Relaxed crystal structures

Be2AsI (P-3m1), relaxed in HSE06+D3:
{"group": "P-3m1", "cell": {"a": 3.774, "c": 12.987}, "sites": [["Be", "2d", "1/3", "2/3", 0.9286], ["Be", "2d", "1/3", "2/3", 0.2708], ["As", "2d", "1/3", "2/3", 0.1118], ["I", "2d", "1/3", "2/3", 0.6357]]}

Be2AsI (I-42d), relaxed in HSE06+D3:
{"group": "I-42d", "cell": {"a": 5.405, "c": 10.777}, "sites": [["As", "4a", 0, 0, 0], ["I", "4b", 0, 0, 0.5], ["Be", "8d", 0.19, 0.25, 0.125]]}

Be2SiAs2I2 (P-4m2), relaxed in HSE06+D3:
{"group": "P-4m2", "cell": {"a": 3.772, "c": 11.231}, "sites": [["Si", "1a", 0, 0, 0], ["As", "2g", 0, 0.5, 0.1261], ["Be", "2f", 0.5, 0.5, 0.23], ["I", "2g", 0, 0.5, 0.6385]]}

BeAl3As3I2 (C2221), relaxed in HSE06+D3:
{"group": "C222_1", "cell": {"a": 5.564, "b": 28.943, "c": 5.545}, "sites": [["As", "4a", 0.7471, 0, 0], ["Al", "4b", 0, 0.0487, 0.25], ["Al", "4b", 0, 0.4506, 0.25], ["As", "8c", 0.2342, 0.0985, 0.9854], ["Be", "4b", 0, 0.8588, 0.25], ["Al", "4b", 0, 0.6395, 0.25], ["I", "8c", 0.7592, 0.1965, 0.9902]]}

ZnAl3As3I2 (C2221), relaxed in r2SCAN+rVV10:
{"group": "C222_1", "cell": {"a": 5.723, "b": 29.648, "c": 5.722}, "sites": [["As", "4a", 0.7527, 0, 0], ["Al", "4b", 0, 0.0476, 0.25], ["Al", "4b", 0, 0.4531, 0.25], ["As", "8c", 0.2519, 0.0946, 0.0007], ["Zn", "4b", 0, 0.8627, 0.25], ["Al", "4b", 0, 0.6393, 0.25], ["I", "8c", 0.7449, 0.1973, 0.0056]]}

Al4GeAs2I2 (I-4m2), relaxed in r2SCAN+rVV10:
{"group": "I-4m2", "cell": {"a": 4.104, "c": 29.604}, "sites": [["Ge", "2a", 0, 0, 0], ["Al", "4f", 0, 0.5, 0.0435], ["As", "4e", 0, 0, 0.4054], ["Al", "4f", 0, 0.5, 0.8631], ["I", "4e", 0, 0, 0.1974]]}

Al4GeAs2I2 (C2221), relaxed in r2SCAN+rVV10:
{"group": "C222_1", "cell": {"a": 5.766, "b": 29.803, "c": 5.766}, "sites": [["As", "4b", 0, 0.25, 0.25], ["Ge", "4b", 0, 0.8433, 0.25], ["As", "4b", 0, 0.6552, 0.25], ["Al", "8c", 0.2518, 0.2969, 0.4982], ["Al", "8c", 0.2539, 0.387, 0.0038], ["I", "4b", 0, 0.4476, 0.25], ["I", "4b", 0, 0.0525, 0.25]]}

Al4GeAs2I2 (C2221), relaxed in HSE06+D3:
{"group": "C222_1", "cell": {"a": 5.727, "b": 29.461, "c": 5.702}, "sites": [["As", "4b", 0, 0.25, 0.25], ["Ge", "4b", 0, 0.8436, 0.25], ["As", "4b", 0, 0.6547, 0.25], ["Al", "8c", 0.2511, 0.297, 0.4988], ["Al", "8c", 0.2539, 0.3878, 0.0037], ["I", "4b", 0, 0.4485, 0.25], ["I", "4b", 0, 0.0515, 0.25]]}

BeAl2As2I2 (P-421m), relaxed in HSE06+D3:
{"group": "P-42_1m", "cell": {"a": 5.536, "c": 11.619}, "sites": [["Al", "2a", 0, 0, 0], ["As", "4e", 0.2331, 0.7331, 0.1236], ["Be", "2c", 0, 0.5, 0.2312], ["Al", "2c", 0, 0.5, 0.7753], ["I", "4e", 0.2585, 0.7585, 0.6319]]}

Be2Al3As3I4 (C2221), relaxed in r2SCAN+rVV10:
{"group": "C222_1", "cell": {"a": 5.597, "b": 41.634, "c": 5.597}, "sites": [["As", "4a", 0.7476, 0, 0], ["Al", "4b", 0, 0.0342, 0.25], ["Al", "4b", 0, 0.4654, 0.25], ["As", "8c", 0.2356, 0.0691, 0.9866], ["Be", "4b", 0, 0.9013, 0.25], ["Al", "4b", 0, 0.5981, 0.25], ["I", "8c", 0.7585, 0.1382, 0.9912], ["Be", "4b", 0, 0.7501, 0.25], ["I", "8c", 0.2502, 0.2153, 0.0003]]}

Be2Al3As3I4 (C2221), relaxed in HSE06+D3:
{"group": "C222_1", "cell": {"a": 5.545, "b": 40.912, "c": 5.514}, "sites": [["As", "4a", 0.7469, 0, 0], ["Al", "4b", 0, 0.0345, 0.25], ["Al", "4b", 0, 0.4649, 0.25], ["As", "8c", 0.2338, 0.07, 0.9852], ["Be", "4b", 0, 0.8996, 0.25], ["Al", "4b", 0, 0.5991, 0.25], ["I", "8c", 0.7588, 0.1396, 0.9905], ["Be", "4b", 0, 0.7501, 0.25], ["I", "8c", 0.2504, 0.2151, 0.0005]]}

B6As (R-3m), relaxed in HSE06+D3:
{"group": "R-3m", "cell": {"a": 6.079, "c": 11.741}, "sites": [["B", "18h", 0.103, 0.897, 0.8811], ["B", "18h", 0.1505, 0.8495, 0.0279], ["As", "6c", 0, 0, 0.3993]]}

Be2Al3As3I4 (C2), relaxed in HSE06+D3:
{"group": "C2", "cell": {"a": 5.555, "b": 40.319, "c": 5.621, "beta": 89.98}, "sites": [["As", "4c", 0.7471, 0, 0.75], ["Al", "2a", 0, 0.0347, 0], ["Al", "2b", 0, 0.9653, 0.5], ["Al", "2a", 0, 0.4648, 0], ["Al", "2b", 0, 0.5352, 0.5], ["As", "4c", 0.234, 0.0703, 0.7358], ["As", "4c", 0.2345, 0.9297, 0.764], ["Be", "2a", 0, 0.8994, 0], ["Be", "2b", 0, 0.1008, 0.5], ["Al", "2a", 0, 0.5995, 0], ["Al", "2b", 0, 0.4004, 0.5], ["I", "4c", 0.7578, 0.1403, 0.7406], ["I", "4c", 0.7596, 0.8598, 0.7606], ["Be", "2a", 0, 0.2502, 0], ["Be", "2b", 0, 0.25, 0.5], ["I", "4c", 0.2408, 0.2157, 0.7504], ["I", "4c", 0.7603, 0.2846, 0.7494]]}

Be2Al3As3I4 (P-421m), relaxed in r2SCAN+rVV10:
{"group": "P-42_1m", "cell": {"a": 5.601, "c": 41.605}, "sites": [["Al", "2a", 0, 0, 0], ["As", "4e", 0.2493, 0.7493, 0.0344], ["Al", "2c", 0, 0.5, 0.069], ["Al", "2c", 0, 0.5, 0.9314], ["As", "4e", 0.2487, 0.7487, 0.8968], ["Al", "4d", 0, 0, 0.1376], ["As", "4e", 0.2361, 0.7361, 0.1723], ["Be", "2c", 0, 0.5, 0.2019], ["Al", "2c", 0, 0.5, 0.7987], ["I", "4e", 0.2586, 0.7586, 0.7586], ["I", "4e", 0.2502, 0.7502, 0.3186], ["Be", "2c", 0, 0.5, 0.3532], ["Be", "2c", 0, 0.5, 0.6467], ["I", "4e", 0.2501, 0.7501, 0.6121], ["I", "4e", 0.25, 0.75, 0.4653], ["Be", "2c", 0, 0.5, 0.5]]}
